Relaxed surfaces of Ga2Cu3Mn3 (R3m)

Miller indices refer to the conventional cell with roughly a = 4.2 Å, c = 20.7 Å. A slab's termination, or an adsorbate's site, needn't be the most stable one. Unless it was free, the lattice is the bulk crystal's, which may come from another functional.

A (11-20) slab (12 Cu, 8 Ga and 12 Mn atoms, net moment 16.9 μB), relaxed in RPBE:
32
Lattice="7.3931 0 0 2.4644 6.9555 0 0 0 20.6826" pbc="T T F"
Mn 2.468 1.797 7.047
Mn 7.427 5.179 7.02
Ga 2.471 6.878 6.98
Mn 4.933 0.884 7.144
Ga 4.947 3.545 7.062
Cu 7.326 2.524 7.199
Cu 2.516 4.361 7.164
Cu 4.987 6.146 7.215
Mn 1.215 0.932 9.161
Cu 3.69 2.633 9.236
Cu 6.156 4.371 9.244
Cu 8.597 6.135 9.213
Mn 6.129 1.758 9.343
Ga 8.617 3.555 9.289
Mn 3.689 5.27 9.29
Ga 3.69 0.009 9.359
Ga 7.386 0.009 11.323
Mn 2.432 1.758 11.34
Cu 7.386 2.633 11.447
Ga 4.921 3.555 11.393
Cu 2.46 4.371 11.439
Mn 7.386 5.27 11.392
Mn 4.911 0.932 11.522
Cu 4.9 6.135 11.47
Mn 1.237 0.884 13.539
Cu 3.629 2.524 13.484
Cu 6.213 4.361 13.518
Cu 8.684 6.146 13.468
Mn 6.165 1.797 13.636
Ga 8.644 3.545 13.62
Mn 3.73 5.179 13.663
Ga 6.168 6.878 13.702

A (11-20) slab with O added as an adsorbate (12 Cu, 8 Ga, 12 Mn and 1 O atoms, net moment 17.3 μB), relaxed in RPBE with the first 16 atoms held:
33
Lattice="2.4644 6.9555 0 -7.3931 0 0 0 0 20.6826" pbc="T T F"
Ga -4.922 6.878 5.73
Mn -4.925 1.797 5.797
Ga -2.446 3.545 5.812
Mn 0.034 5.179 5.77
Mn -2.46 0.883 5.894
Cu -0.067 2.524 5.949
Cu -4.877 4.361 5.914
Cu -2.406 6.146 5.965
Mn -6.179 0.932 7.911
Cu -3.703 2.633 7.986
Ga 1.224 3.555 8.039
Cu -1.237 4.371 7.994
Mn -3.704 5.27 8.04
Cu 1.204 6.135 7.963
Ga -3.703 0.009 8.109
Mn -1.264 1.758 8.093
Ga -0.035 0.014 10.041
Mn -4.928 1.816 10.109
Ga -2.478 3.573 10.086
Mn -0.048 5.242 10.136
Cu -4.909 4.434 10.245
Mn -2.471 0.94 10.285
Cu -0.061 2.573 10.291
Cu -2.554 6.158 10.26
Mn -6.02 1.034 12.24
Cu -3.616 2.685 12.222
Ga 1.25 3.535 12.346
Cu -1.341 4.291 12.265
Cu 0.998 5.975 12.262
Ga -1.277 6.919 12.414
Mn -1.167 1.609 12.569
Mn -3.815 5.397 12.586
O -7.342 0.1 13.257

A (11-20) slab with O added as an adsorbate (12 Cu, 8 Ga, 12 Mn and 1 O atoms, net moment 17.1 μB), relaxed in RPBE with the first 16 atoms held:
33
Lattice="2.4644 6.9555 0 -7.3931 0 0 0 0 20.6826" pbc="T T F"
Ga -4.922 6.878 5.73
Mn -4.925 1.797 5.797
Ga -2.446 3.545 5.812
Mn 0.034 5.179 5.77
Mn -2.46 0.883 5.894
Cu -0.067 2.524 5.949
Cu -4.877 4.361 5.914
Cu -2.406 6.146 5.965
Mn -6.179 0.932 7.911
Cu -3.703 2.633 7.986
Ga 1.224 3.555 8.039
Cu -1.237 4.371 7.994
Mn -3.704 5.27 8.04
Cu 1.204 6.135 7.963
Ga -3.703 0.009 8.109
Mn -1.264 1.758 8.093
Ga -0.003 0.017 10.095
Mn -4.976 1.745 10.106
Ga -2.477 3.551 10.094
Mn 0.006 5.277 10.097
Cu 0.008 2.636 10.227
Cu -4.919 4.384 10.235
Cu -2.451 6.113 10.239
Mn -2.517 0.945 10.261
Cu -1.19 4.355 12.148
Cu -3.737 2.673 12.168
Cu 1.231 6.124 12.202
Mn -6.207 1.008 12.285
Mn -1.265 1.804 12.37
Ga 1.247 3.59 12.415
Ga -3.57 0.052 12.504
Mn -3.677 5.276 12.488
O -2.841 6.762 13.431

A (11-20) slab (12 Cu, 8 Ga and 12 Mn atoms, net moment 16.6 μB), relaxed in RPBE with the first 16 atoms held:
32
Lattice="2.4644 6.9555 0 -7.3931 0 0 0 0 20.6826" pbc="T T F"
Ga -4.922 6.878 5.73
Mn -4.925 1.797 5.797
Ga -2.446 3.545 5.812
Mn 0.034 5.179 5.77
Mn -2.46 0.883 5.894
Cu -0.067 2.524 5.949
Cu -4.877 4.361 5.914
Cu -2.406 6.146 5.965
Mn -6.179 0.932 7.911
Cu -3.703 2.633 7.986
Ga 1.224 3.555 8.039
Cu -1.237 4.371 7.994
Mn -3.704 5.27 8.04
Cu 1.204 6.135 7.963
Ga -3.703 0.009 8.109
Mn -1.264 1.758 8.093
Ga -0.007 0.011 10.072
Mn -4.958 1.764 10.097
Ga -2.471 3.556 10.141
Mn -0.007 5.269 10.148
Cu -0.007 2.633 10.201
Cu -4.932 4.373 10.188
Cu -2.493 6.139 10.218
Mn -2.483 0.931 10.266
Cu -3.757 2.528 12.234
Cu 1.302 6.148 12.22
Mn -6.159 0.879 12.297
Cu -1.188 4.353 12.267
Mn -1.23 1.791 12.385
Ga 1.251 3.551 12.364
Mn -3.661 5.179 12.41
Ga -1.215 6.873 12.441
